Relaxed structures from a DFT study of F at the coincidence interface of Rh(111) with two sheets of graphene

They can include metastable forms and reference structures, such as a clean host or a free molecule. Learned potentials proposed many of the starting structures, and made any amorphous part.

A periodic cell (FRh107), relaxed in r2SCAN+rVV10:
108
Lattice="11.362 0 0 0 11.362 0 0 0 11.362" pbc="T T T"
Rh 11.36 3.788 0
Rh 1.892 5.686 0
Rh 3.789 7.58 -0.001
Rh 11.355 7.585 0
Rh 9.45 9.489 -0.001
F 7.281 0.304 0.276
Rh 1.892 0.001 1.89
Rh 0.002 1.898 1.894
Rh 3.782 1.9 1.898
Rh 7.596 1.925 1.922
Rh 1.896 3.791 1.891
Rh 5.677 3.796 1.898
Rh 9.478 3.797 1.894
Rh 0.002 5.684 1.895
Rh 3.787 5.682 1.891
Rh 7.577 5.685 1.891
Rh 1.894 7.577 1.895
Rh 5.68 7.576 1.894
Rh 9.469 7.579 1.894
Rh 3.781 9.462 1.894
Rh 7.581 9.461 1.894
Rh 11.36 9.471 1.894
Rh 5.652 11.343 1.922
Rh 9.478 11.358 1.894
Rh 3.802 0.002 3.773
Rh 11.359 0.003 3.784
Rh 1.896 1.895 3.788
Rh 5.677 1.9 3.792
Rh 9.477 1.897 3.793
Rh 0.005 3.79 3.787
Rh 3.785 3.793 3.79
Rh 7.576 3.775 3.772
Rh 1.894 5.684 3.787
Rh 5.683 5.682 3.787
Rh 9.47 5.684 3.792
Rh 0.001 7.577 3.785
Rh 3.788 7.572 3.788
Rh 7.574 7.58 3.784
Rh 1.894 9.47 3.791
Rh 5.68 9.462 3.793
Rh 9.471 9.469 3.79
Rh 7.58 11.36 3.772
Rh 1.892 0.003 5.683
Rh 5.684 0.001 5.682
Rh 9.47 0.001 5.683
Rh 0.001 1.898 5.681
Rh 3.787 1.895 5.679
Rh 7.577 1.894 5.682
Rh 1.894 3.791 5.681
Rh 5.683 3.791 5.679
Rh 9.47 3.794 5.68
Rh 0.002 5.684 5.681
Rh 3.787 5.684 5.68
Rh 7.575 5.686 5.683
Rh 1.893 7.576 5.681
Rh 5.68 7.577 5.681
Rh 9.47 7.575 5.682
Rh 0.003 9.469 5.683
Rh 3.784 9.469 5.68
Rh 7.577 9.47 5.683
Rh 3.79 0.003 7.578
Rh 7.577 0 7.593
Rh 11.355 0.004 7.582
Rh 1.894 1.897 7.574
Rh 5.681 1.897 7.572
Rh 9.469 1.897 7.576
Rh 0.001 3.788 7.574
Rh 3.788 3.79 7.569
Rh 7.575 3.788 7.577
Rh 1.894 5.684 7.573
Rh 5.68 5.684 7.573
Rh 9.472 5.685 7.571
Rh 3.79 7.577 7.574
Rh 7.574 7.584 7.581
Rh 11.36 7.58 7.577
Rh 1.892 9.469 7.571
Rh 5.681 9.471 7.577
Rh 9.468 9.472 7.579
Rh 1.891 0.001 9.467
Rh 9.449 0.003 9.488
Rh 3.781 1.897 9.459
Rh 7.582 1.901 9.455
Rh 11.36 1.897 9.467
Rh 1.893 3.794 9.467
Rh 5.68 3.797 9.458
Rh 9.472 3.794 9.465
Rh 0.003 5.686 9.465
Rh 3.783 5.684 9.467
Rh 7.576 5.687 9.466
Rh 1.893 7.575 9.465
Rh 5.681 7.579 9.468
Rh 9.467 7.582 9.469
Rh 3.784 9.469 9.466
Rh 7.576 9.489 9.487
Rh 11.358 9.472 9.469
Rh 5.678 11.357 9.457
Rh 5.654 1.924 11.342
Rh 11.343 0 11.36
Rh 1.893 1.894 11.36
Rh 9.48 1.899 11.355
Rh 3.805 3.773 11.361
Rh 7.58 3.776 11.357
Rh 5.684 5.685 11.36
Rh 9.47 5.687 11.36
Rh 7.577 7.596 11.359
Rh 1.891 9.469 11.36
Rh 5.679 9.46 11.356
Rh 3.802 11.36 11.357

A periodic cell (FRh108), relaxed in r2SCAN+rVV10:
109
Lattice="11.362 0 0 0 11.362 0 0 0 11.362" pbc="T T T"
Rh 3.788 0.005 0.002
Rh 7.572 0.003 0.001
Rh 5.683 1.896 0.001
Rh 9.468 1.895 0.003
Rh 0.002 3.791 0.003
Rh 1.894 5.686 0.001
Rh 0.001 7.574 0.001
Rh 1.892 9.47 0.002
F 0.948 0.948 0.946
Rh 5.684 0.003 1.894
Rh 9.468 0.004 1.892
Rh 3.789 1.894 1.892
Rh 7.573 1.896 1.893
Rh 1.893 3.791 1.892
Rh 5.685 3.795 1.897
Rh 9.41 3.849 1.904
Rh 0 5.686 1.894
Rh 3.793 5.688 1.896
Rh 7.567 5.692 1.897
Rh 1.893 7.574 1.894
Rh 5.69 7.569 1.897
Rh 9.464 7.574 1.896
Rh 3.847 9.411 1.905
Rh 0.001 9.47 1.892
Rh 7.57 9.466 1.897
Rh 11.167 2.092 2.09
Rh 2.09 11.168 2.09
Rh 0.002 0.005 3.788
Rh 7.57 0 3.793
Rh 1.892 1.894 3.788
Rh 5.685 1.899 3.793
Rh 9.408 1.907 3.848
Rh 3.784 3.786 3.784
Rh 7.558 3.798 3.797
Rh 11.351 3.849 3.846
Rh 1.895 5.688 3.793
Rh 5.681 5.683 3.791
Rh 9.46 5.7 3.796
Rh 3.796 7.559 3.796
Rh 7.576 7.577 3.791
Rh 11.36 7.573 3.792
Rh 1.905 9.412 3.848
Rh 5.698 9.463 3.796
Rh 9.473 9.475 3.784
Rh 3.847 11.354 3.847
Rh 1.893 0.004 5.684
Rh 5.689 -0.001 5.69
Rh 9.464 0 5.686
Rh 0 1.896 5.683
Rh 3.792 1.899 5.686
Rh 7.567 1.899 5.691
Rh 1.896 3.795 5.685
Rh 5.68 3.793 5.681
Rh 9.46 3.798 5.699
Rh 3.791 5.682 5.681
Rh 7.571 5.687 5.685
Rh 11.359 5.692 5.69
Rh 1.897 7.568 5.69
Rh 5.684 7.574 5.685
Rh 9.465 7.578 5.681
Rh 3.795 9.463 5.699
Rh 7.576 9.467 5.681
Rh 11.36 9.466 5.686
Rh 0.001 0.003 7.573
Rh 3.792 0 7.571
Rh 7.566 -0.001 7.566
Rh 1.893 1.897 7.573
Rh 5.69 1.899 7.566
Rh 9.464 1.898 7.572
Rh 3.796 3.798 7.558
Rh 7.575 3.794 7.575
Rh 11.36 3.795 7.571
Rh 1.897 5.692 7.566
Rh 5.684 5.687 7.572
Rh 9.466 5.683 7.576
Rh 3.79 7.578 7.576
Rh 7.572 7.574 7.572
Rh 11.359 7.569 7.567
Rh 1.897 9.466 7.57
Rh 5.681 9.468 7.575
Rh 9.46 9.463 7.558
Rh 3.847 1.907 9.409
Rh 1.904 3.85 9.41
Rh 11.352 9.411 9.409
Rh 9.409 11.353 9.41
Rh 1.892 0.005 9.469
Rh 5.686 0.001 9.464
Rh 0.003 1.895 9.468
Rh 7.571 1.898 9.465
Rh 5.699 3.798 9.46
Rh 9.473 3.786 9.473
Rh 3.796 5.701 9.46
Rh 7.576 5.683 9.466
Rh 11.36 5.688 9.464
Rh 1.896 7.574 9.464
Rh 5.681 7.577 9.465
Rh 9.46 7.56 9.46
Rh 3.784 9.474 9.473
Rh 7.557 9.463 9.461
Rh 2.091 2.093 11.166
Rh 11.165 11.169 11.167
Rh 3.846 3.85 11.352
Rh 7.571 3.795 11.36
Rh 5.69 5.692 11.359
Rh 9.464 5.688 11.36
Rh 3.792 7.574 11.361
Rh 7.566 7.569 11.359
Rh 9.409 9.411 11.352
Rh 5.685 9.466 11.36

A periodic cell (C64FRh91), relaxed in r2SCAN+rVV10 with the first 45 atoms held:
156
Lattice="9.3746 2.3196 0 -6.6962 6.9589 0 0 0 22.1977" pbc="T T T"
C -3.356 3.497 15.655
C 5.347 3.485 15.655
C 4 3.873 15.656
C 6.356 4.457 15.656
C 3.663 5.233 15.655
C 4.673 6.205 15.656
C 5.68 2.144 15.91
C 3.005 2.914 15.913
C 7.684 4.075 15.913
C -2.361 4.456 15.91
C 2.336 5.615 15.91
C 4.34 7.546 15.913
C 4.676 1.186 16.094
C 3.344 1.572 16.113
C 7.012 1.767 16.105
C -0.698 2.72 16.113
C 8.012 2.727 16.094
C 1.674 3.304 16.094
C -1.03 4.066 16.094
C 1.343 4.65 16.105
C -2.7 5.798 16.105
C -4.032 6.185 16.094
C 2.008 6.963 16.094
C 3.008 7.923 16.113
C 2.346 0.584 16.37
C 0.992 0.979 16.419
C 0.657 2.349 16.37
C 9.347 2.323 16.37
C -0.012 5.023 16.354
C -0.347 6.391 16.391
C -1.7 6.785 16.354
C 0.67 7.366 16.354
Rh 0.968 2.531 18.628
Rh 9.034 2.502 18.628
Rh -0.329 4.842 18.623
Rh -4.348 7.182 18.628
Rh -1.699 7.15 18.623
Rh 0.985 7.182 18.623
Rh -1.703 2.513 18.7
Rh 3.668 2.546 18.7
Rh 6.334 2.536 18.697
Rh -3.027 4.827 18.697
Rh 5.01 4.845 18.724
Rh 2.348 4.853 18.697
Rh 3.69 7.157 18.7
Rh 0.991 0.979 0.788
Rh 3.673 0.977 0.795
Rh -3.029 3.299 0.794
Rh -0.348 3.301 0.795
Rh 2.332 3.299 0.793
Rh 5.011 3.299 0.793
Rh 7.686 3.298 0.793
Rh -4.365 5.615 0.793
Rh -1.687 5.618 0.786
Rh 0.992 5.617 0.786
Rh 3.671 5.615 0.793
Rh -0.347 7.937 0.786
Rh 2.329 7.935 0.795
Rh -1.689 2.522 2.986
Rh 0.985 2.526 2.978
Rh 3.668 2.527 2.986
Rh 6.351 2.52 2.98
Rh 9.028 2.52 2.978
Rh -0.352 4.844 2.978
Rh 2.324 4.844 2.981
Rh 5.009 4.844 2.98
Rh -3.024 4.85 2.981
Rh -4.362 7.168 2.977
Rh -1.686 7.167 2.978
Rh 0.993 7.162 2.977
Rh 3.672 7.164 2.985
Rh -0.35 1.742 5.164
Rh 2.321 1.758 5.163
Rh 5 1.757 5.172
Rh -1.689 4.063 5.172
Rh 0.989 4.066 5.171
Rh 3.669 4.074 5.175
Rh 6.347 4.071 5.175
Rh -5.696 6.396 5.163
Rh -3.032 6.397 5.171
Rh -0.349 6.391 5.162
Rh 2.338 6.396 5.172
Rh 5.009 6.391 5.175
Rh 0.996 8.712 5.171
Rh 0.99 0.978 7.319
Rh -3.03 3.297 7.341
Rh 2.331 3.297 7.333
Rh 5.008 3.302 7.341
Rh 7.686 3.3 7.334
Rh -4.369 5.616 7.335
Rh -1.69 5.615 7.312
Rh 0.993 5.618 7.313
Rh 3.671 5.615 7.341
Rh -0.351 7.941 7.313
Rh 3.678 0.973 7.356
Rh -0.349 3.309 7.356
Rh 2.32 7.932 7.356
Rh -0.345 4.766 9.445
Rh -1.759 7.199 9.446
Rh 1.057 7.205 9.447
Rh -1.687 2.512 9.492
Rh 0.99 2.509 9.485
Rh 3.657 2.529 9.492
Rh 6.349 2.546 9.484
Rh 9.038 2.531 9.485
Rh -3.049 4.835 9.485
Rh 2.347 4.83 9.484
Rh 5.009 4.843 9.509
Rh -4.381 7.171 9.485
Rh 3.678 7.167 9.492
F -0.353 6.393 10.852
C 5.03 4.837 12.508
C -3.335 3.488 12.595
C 5.366 3.478 12.598
C 3.686 5.226 12.592
C -0.327 1.358 12.733
C -1.665 1.744 12.668
C 2.017 1.938 12.731
C 4.363 2.511 12.687
C 3.02 2.903 12.664
C -1.996 3.102 12.686
C 6.704 3.09 12.685
C 2.68 4.261 12.677
C -3.668 4.841 12.678
C -5.014 5.226 12.662
C -5.348 6.577 12.73
C 3.349 6.579 12.68
C 0.006 0.003 12.753
C 2.355 0.584 12.752
C 0.677 2.327 12.753
C 4.698 1.166 12.895
C 7.036 1.744 12.891
C 0.343 3.679 12.866
C -0.999 4.065 12.893
C 1.349 4.648 12.884
C -2.668 5.801 12.888
C 2.017 6.961 12.888
C -3.004 7.156 12.868
C 1.681 8.316 12.867
C 1.018 5.996 13.046
C -1.334 5.413 13.051
C -0.663 7.742 13.053
C -0.326 6.384 13.179
Rh -0.341 1.75 20.834
Rh 2.325 1.747 20.834
Rh 5.01 1.738 20.827
Rh -1.675 4.08 20.827
Rh 0.985 4.061 20.817
Rh 3.661 4.064 20.836
Rh 6.36 4.067 20.836
Rh -5.706 6.4 20.834
Rh -3.033 6.403 20.817
Rh -0.348 6.392 20.817
Rh 2.318 6.398 20.827
Rh 5.007 6.404 20.836
Rh 1.005 8.711 20.817

A periodic cell (C64FRh91), relaxed in r2SCAN+rVV10 with the first 45 atoms held:
156
Lattice="9.3746 2.3196 0 -6.6962 6.9589 0 0 0 22.1977" pbc="T T T"
C -3.356 3.497 15.655
C 5.347 3.485 15.655
C 4 3.873 15.656
C 6.356 4.457 15.656
C 3.663 5.233 15.655
C 4.673 6.205 15.656
C 5.68 2.144 15.91
C 3.005 2.914 15.913
C 7.684 4.075 15.913
C -2.361 4.456 15.91
C 2.336 5.615 15.91
C 4.34 7.546 15.913
C 4.676 1.186 16.094
C 3.344 1.572 16.113
C 7.012 1.767 16.105
C -0.698 2.72 16.113
C 8.012 2.727 16.094
C 1.674 3.304 16.094
C -1.03 4.066 16.094
C 1.343 4.65 16.105
C -2.7 5.798 16.105
C -4.032 6.185 16.094
C 2.008 6.963 16.094
C 3.008 7.923 16.113
C 2.346 0.584 16.37
C 0.992 0.979 16.419
C 0.657 2.349 16.37
C 9.347 2.323 16.37
C -0.012 5.023 16.354
C -0.347 6.391 16.391
C -1.7 6.785 16.354
C 0.67 7.366 16.354
Rh 0.968 2.531 18.628
Rh 9.034 2.502 18.628
Rh -0.329 4.842 18.623
Rh -4.348 7.182 18.628
Rh -1.699 7.15 18.623
Rh 0.985 7.182 18.623
Rh -1.703 2.513 18.7
Rh 3.668 2.546 18.7
Rh 6.334 2.536 18.697
Rh -3.027 4.827 18.697
Rh 5.01 4.845 18.724
Rh 2.348 4.853 18.697
Rh 3.69 7.157 18.7
Rh 0.992 0.979 0.796
Rh 3.675 0.981 0.787
Rh -3.029 3.301 0.788
Rh -0.351 3.306 0.79
Rh 2.331 3.302 0.792
Rh 5.01 3.302 0.791
Rh 7.685 3.301 0.794
Rh -4.366 5.619 0.784
Rh -1.691 5.621 0.786
Rh 0.989 5.62 0.783
Rh 3.67 5.62 0.793
Rh -0.348 7.94 0.785
Rh 2.325 7.935 0.788
Rh -1.687 2.528 2.982
Rh 0.986 2.528 2.981
Rh 3.662 2.529 2.981
Rh 6.348 2.526 2.979
Rh 9.023 2.529 2.984
Rh -0.35 4.849 2.974
Rh 2.324 4.846 2.974
Rh 5.008 4.846 2.975
Rh -3.023 4.855 2.968
Rh -4.374 7.173 2.973
Rh -1.688 7.172 2.977
Rh 0.991 7.166 2.976
Rh 3.668 7.166 2.972
Rh -0.353 1.749 5.17
Rh 2.326 1.751 5.169
Rh 5.005 1.759 5.17
Rh -1.699 4.083 5.168
Rh 0.987 4.079 5.157
Rh 3.674 4.084 5.167
Rh 6.344 4.077 5.171
Rh -5.708 6.385 5.158
Rh -3.039 6.402 5.154
Rh -0.36 6.401 5.167
Rh 2.334 6.399 5.165
Rh 5.014 6.401 5.156
Rh 0.986 8.715 5.17
Rh 0.986 0.995 7.347
Rh 3.667 0.983 7.326
Rh -3.034 3.303 7.333
Rh -0.354 3.303 7.305
Rh 2.329 3.304 7.306
Rh 5.007 3.304 7.335
Rh 7.681 3.305 7.336
Rh -4.371 5.624 7.316
Rh 0.986 5.628 7.306
Rh -0.352 7.948 7.335
Rh 2.327 7.945 7.326
Rh -1.686 5.62 7.351
Rh 3.658 5.619 7.351
Rh 0.989 2.448 9.435
Rh -0.431 4.89 9.437
Rh 2.387 4.893 9.437
Rh -1.711 2.519 9.482
Rh 3.686 2.52 9.479
Rh 6.349 2.53 9.495
Rh 9.023 2.517 9.483
Rh -3.048 4.864 9.482
Rh 5.011 4.853 9.495
Rh -4.367 7.162 9.478
Rh -1.699 7.181 9.482
Rh 0.987 7.192 9.474
Rh 3.674 7.181 9.483
F 0.96 4.064 10.83
C 6.488 2.922 12.61
C 5.144 3.309 12.588
C -3.89 4.665 12.613
C 4.806 4.664 12.552
C 5.822 5.632 12.564
C 4.14 7.371 12.63
C 4.137 2.346 12.689
C -2.211 2.928 12.683
C 7.494 3.892 12.68
C 3.465 5.048 12.709
C -2.885 5.629 12.732
C -5.568 6.404 12.72
C 3.134 6.403 12.713
C -2.219 7.95 12.745
C 0.123 8.529 12.733
C 2.468 9.111 12.742
C -0.544 1.188 12.802
C 2.802 2.735 12.842
C 1.797 6.788 12.845
C -3.224 6.983 12.752
C -4.564 7.373 12.767
C -0.88 7.561 12.802
C 1.462 8.142 12.763
C 1.798 1.765 12.894
C -1.213 3.887 12.906
C 2.472 4.089 12.928
C -1.55 5.242 12.881
C -0.546 6.212 12.948
C 0.457 2.151 12.963
C 0.797 5.826 13.017
C 0.12 3.501 13.081
C 1.136 4.474 13.114
Rh 2.322 1.749 20.834
Rh 5.01 1.741 20.825
Rh -0.339 1.751 20.835
Rh -1.675 4.083 20.825
Rh 0.986 4.061 20.816
Rh 3.66 4.066 20.836
Rh 6.36 4.068 20.835
Rh -5.709 6.404 20.832
Rh -3.034 6.405 20.814
Rh -0.35 6.393 20.816
Rh 2.317 6.397 20.825
Rh 5.007 6.404 20.832
Rh 1.005 8.714 20.816

A periodic cell (C64FRh91), relaxed in r2SCAN+rVV10 with the first 45 atoms held:
156
Lattice="9.3746 2.3196 0 -6.6962 6.9589 0 0 0 22.1977" pbc="T T T"
C -3.356 3.497 15.655
C 5.347 3.485 15.655
C 4 3.873 15.656
C 6.356 4.457 15.656
C 3.663 5.233 15.655
C 4.673 6.205 15.656
C 5.68 2.144 15.91
C 3.005 2.914 15.913
C 7.684 4.075 15.913
C -2.361 4.456 15.91
C 2.336 5.615 15.91
C 4.34 7.546 15.913
C 4.676 1.186 16.094
C 3.344 1.572 16.113
C 7.012 1.767 16.105
C -0.698 2.72 16.113
C 8.012 2.727 16.094
C 1.674 3.304 16.094
C -1.03 4.066 16.094
C 1.343 4.65 16.105
C -2.7 5.798 16.105
C -4.032 6.185 16.094
C 2.008 6.963 16.094
C 3.008 7.923 16.113
C 2.346 0.584 16.37
C 0.992 0.979 16.419
C 0.657 2.349 16.37
C 9.347 2.323 16.37
C -0.012 5.023 16.354
C -0.347 6.391 16.391
C -1.7 6.785 16.354
C 0.67 7.366 16.354
Rh 0.968 2.531 18.628
Rh 9.034 2.502 18.628
Rh -0.329 4.842 18.623
Rh -4.348 7.182 18.628
Rh -1.699 7.15 18.623
Rh 0.985 7.182 18.623
Rh -1.703 2.513 18.7
Rh 3.668 2.546 18.7
Rh 6.334 2.536 18.697
Rh -3.027 4.827 18.697
Rh 5.01 4.845 18.724
Rh 2.348 4.853 18.697
Rh 3.69 7.157 18.7
Rh 0.997 0.975 0.795
Rh 3.681 0.974 0.791
Rh -3.026 3.295 0.794
Rh -0.346 3.3 0.791
Rh 2.338 3.298 0.796
Rh 5.016 3.294 0.789
Rh 7.691 3.293 0.793
Rh -4.359 5.613 0.792
Rh -1.682 5.615 0.786
Rh 0.994 5.613 0.783
Rh 3.675 5.612 0.782
Rh -0.342 7.933 0.786
Rh 2.333 7.926 0.794
Rh -1.677 2.517 2.98
Rh 0.997 2.516 2.983
Rh 3.674 2.516 2.983
Rh 6.358 2.518 2.978
Rh 9.034 2.52 2.983
Rh -3.017 4.845 2.979
Rh -0.342 4.837 2.978
Rh 2.332 4.833 2.969
Rh 5.02 4.841 2.966
Rh -4.362 7.161 2.985
Rh -1.681 7.16 2.98
Rh 0.997 7.159 2.978
Rh 3.673 7.165 2.974
Rh -0.341 1.745 5.163
Rh 5.018 1.746 5.172
Rh 2.347 1.752 5.173
Rh -1.688 4.068 5.169
Rh 1.006 4.069 5.168
Rh 3.688 4.072 5.155
Rh 6.349 4.07 5.168
Rh -5.698 6.374 5.172
Rh -3.017 6.384 5.173
Rh -0.34 6.383 5.172
Rh 2.339 6.373 5.157
Rh 5.009 6.388 5.158
Rh 0.999 8.693 5.169
Rh 1.004 0.969 7.306
Rh 3.682 0.969 7.335
Rh -0.338 3.293 7.308
Rh 5.017 3.291 7.331
Rh 7.694 3.287 7.308
Rh -4.356 5.605 7.331
Rh -1.678 5.61 7.336
Rh 1.002 5.611 7.331
Rh 3.68 5.607 7.319
Rh -0.342 7.929 7.336
Rh -3.01 3.283 7.354
Rh 2.334 3.285 7.354
Rh 2.339 7.936 7.353
Rh 9.044 2.434 9.437
Rh -1.74 2.55 9.44
Rh 1.073 2.557 9.439
Rh 3.695 2.511 9.489
Rh 6.343 2.499 9.481
Rh -3.024 4.842 9.489
Rh 2.348 4.841 9.487
Rh 5.01 4.838 9.496
Rh -0.339 4.857 9.48
Rh -4.334 7.141 9.476
Rh -1.676 7.149 9.491
Rh 0.997 7.142 9.485
Rh 3.678 7.139 9.485
F -0.308 1.733 10.839
C 5.028 4.929 12.527
C 4.349 2.608 12.629
C 4.015 3.961 12.563
C 4.688 6.287 12.578
C 3.347 6.676 12.647
C 5.696 2.224 12.669
C 2.672 4.346 12.652
C -2.341 4.542 12.728
C 6.369 4.543 12.681
C -3.682 4.934 12.659
C 2.341 5.704 12.66
C 1.005 6.09 12.749
C -1.675 6.864 12.732
C -0.669 7.831 12.737
C 3.343 1.646 12.774
C -2.005 3.188 12.822
C 6.704 3.19 12.764
C -0.001 5.121 12.814
C -1.34 5.511 12.777
C -4.021 6.286 12.782
C -3.015 7.252 12.774
C 0.671 7.445 12.774
C 3.015 8.023 12.838
C 2.009 2.031 12.933
C 1.674 3.384 12.862
C 0.333 3.771 12.942
C -5.357 6.671 12.921
C 1.675 8.411 12.885
C -0.676 2.808 13.046
C 8.032 2.804 12.983
C 1.006 1.063 13.084
C -0.34 1.45 13.14
Rh -0.336 1.747 20.835
Rh 2.326 1.745 20.836
Rh 5.014 1.736 20.825
Rh -1.674 4.078 20.827
Rh 0.988 4.056 20.816
Rh 3.663 4.06 20.833
Rh 6.364 4.066 20.836
Rh -5.705 6.4 20.835
Rh -3.031 6.401 20.817
Rh -0.346 6.39 20.816
Rh 2.319 6.396 20.823
Rh 5.012 6.403 20.833
Rh 1.009 8.71 20.817

A periodic cell (C64Rh91), relaxed in r2SCAN+rVV10 with the first 45 atoms held:
155
Lattice="9.3746 2.3196 0 -6.6962 6.9589 0 0 0 22.1977" pbc="T T T"
C -3.356 3.497 15.655
C 5.347 3.485 15.655
C 4 3.873 15.656
C 6.356 4.457 15.656
C 3.663 5.233 15.655
C 4.673 6.205 15.656
C 5.68 2.144 15.91
C 3.005 2.914 15.913
C 7.684 4.075 15.913
C -2.361 4.456 15.91
C 2.336 5.615 15.91
C 4.34 7.546 15.913
C 4.676 1.186 16.094
C 3.344 1.572 16.113
C 7.012 1.767 16.105
C -0.698 2.72 16.113
C 8.012 2.727 16.094
C 1.674 3.304 16.094
C -1.03 4.066 16.094
C 1.343 4.65 16.105
C -2.7 5.798 16.105
C -4.032 6.185 16.094
C 2.008 6.963 16.094
C 3.008 7.923 16.113
C 2.346 0.584 16.37
C 0.992 0.979 16.419
C 0.657 2.349 16.37
C 9.347 2.323 16.37
C -0.012 5.023 16.354
C -0.347 6.391 16.391
C -1.7 6.785 16.354
C 0.67 7.366 16.354
Rh 0.968 2.531 18.628
Rh 9.034 2.502 18.628
Rh -0.329 4.842 18.623
Rh -4.348 7.182 18.628
Rh -1.699 7.15 18.623
Rh 0.985 7.182 18.623
Rh -1.703 2.513 18.7
Rh 3.668 2.546 18.7
Rh 6.334 2.536 18.697
Rh -3.027 4.827 18.697
Rh 5.01 4.845 18.724
Rh 2.348 4.853 18.697
Rh 3.69 7.157 18.7
Rh 0.992 0.979 0.81
Rh 3.676 0.978 0.806
Rh -3.028 3.299 0.805
Rh -0.35 3.304 0.806
Rh 2.332 3.299 0.808
Rh 5.011 3.299 0.805
Rh 7.687 3.298 0.808
Rh -4.364 5.617 0.808
Rh -1.687 5.619 0.8
Rh 0.991 5.618 0.8
Rh 3.67 5.616 0.805
Rh -0.346 7.937 0.8
Rh 2.328 7.933 0.806
Rh -1.686 2.523 3.002
Rh 0.991 2.524 3.005
Rh 3.667 2.525 3.002
Rh 6.351 2.523 2.998
Rh 9.029 2.526 3.005
Rh -3.025 4.849 2.998
Rh -0.349 4.844 2.998
Rh 2.327 4.845 2.998
Rh 5.009 4.845 2.994
Rh -4.367 7.167 3.005
Rh -1.688 7.167 2.998
Rh 0.993 7.165 2.998
Rh 3.671 7.167 3.002
Rh -0.35 1.754 5.2
Rh 2.331 1.755 5.201
Rh 5.009 1.754 5.197
Rh -1.689 4.074 5.197
Rh 0.99 4.074 5.197
Rh 3.67 4.074 5.195
Rh 6.347 4.074 5.195
Rh -5.705 6.391 5.2
Rh -3.025 6.393 5.197
Rh -0.348 6.393 5.197
Rh 2.33 6.391 5.196
Rh 5.008 6.392 5.195
Rh 0.99 8.711 5.197
Rh 0.991 0.98 7.362
Rh 3.67 0.981 7.364
Rh -3.03 3.298 7.365
Rh -0.349 3.301 7.363
Rh 2.333 3.301 7.364
Rh 5.008 3.302 7.365
Rh 7.684 3.301 7.364
Rh -4.367 5.616 7.364
Rh -1.689 5.618 7.364
Rh 0.992 5.62 7.364
Rh 3.671 5.617 7.365
Rh -0.35 7.941 7.365
Rh 2.329 7.937 7.363
Rh -1.681 2.532 9.516
Rh 0.995 2.521 9.51
Rh 3.671 2.516 9.519
Rh 6.351 2.526 9.519
Rh 9.026 2.53 9.509
Rh -3.029 4.849 9.519
Rh -0.345 4.846 9.514
Rh 2.325 4.842 9.519
Rh 5.006 4.846 9.535
Rh -4.371 7.161 9.51
Rh -1.689 7.16 9.515
Rh 0.986 7.167 9.513
Rh 3.659 7.167 9.516
C 3.937 3.914 12.535
C 6.288 4.494 12.531
C 4.945 4.883 12.469
C 4.61 6.24 12.545
C 5.615 2.175 12.621
C 4.272 2.561 12.606
C -2.083 3.141 12.607
C 6.622 3.141 12.608
C 2.599 4.302 12.615
C -2.42 4.497 12.623
C -3.76 4.886 12.619
C 2.266 5.657 12.638
C 3.272 6.626 12.629
C 3.27 1.598 12.737
C -0.748 2.754 12.735
C 7.958 2.756 12.741
C 1.597 3.336 12.738
C -0.077 5.075 12.72
C -1.417 5.462 12.705
C 0.928 6.042 12.716
C -4.095 6.236 12.746
C -1.752 6.816 12.718
C 0.593 7.396 12.728
C -0.747 7.783 12.707
C -0.413 1.403 12.798
C 1.931 1.984 12.798
C 0.257 3.722 12.751
C -5.433 6.622 12.81
C -3.091 7.204 12.753
C 2.938 7.976 12.757
C 1.598 8.362 12.764
C 0.927 1.017 12.855
Rh -0.339 1.75 20.843
Rh 2.324 1.747 20.843
Rh 5.011 1.739 20.834
Rh -1.676 4.081 20.834
Rh 0.986 4.06 20.824
Rh 3.661 4.064 20.843
Rh 6.361 4.067 20.843
Rh -5.707 6.401 20.844
Rh -3.034 6.403 20.824
Rh -0.348 6.392 20.824
Rh 2.318 6.397 20.833
Rh 5.007 6.404 20.843
Rh 1.005 8.713 20.824
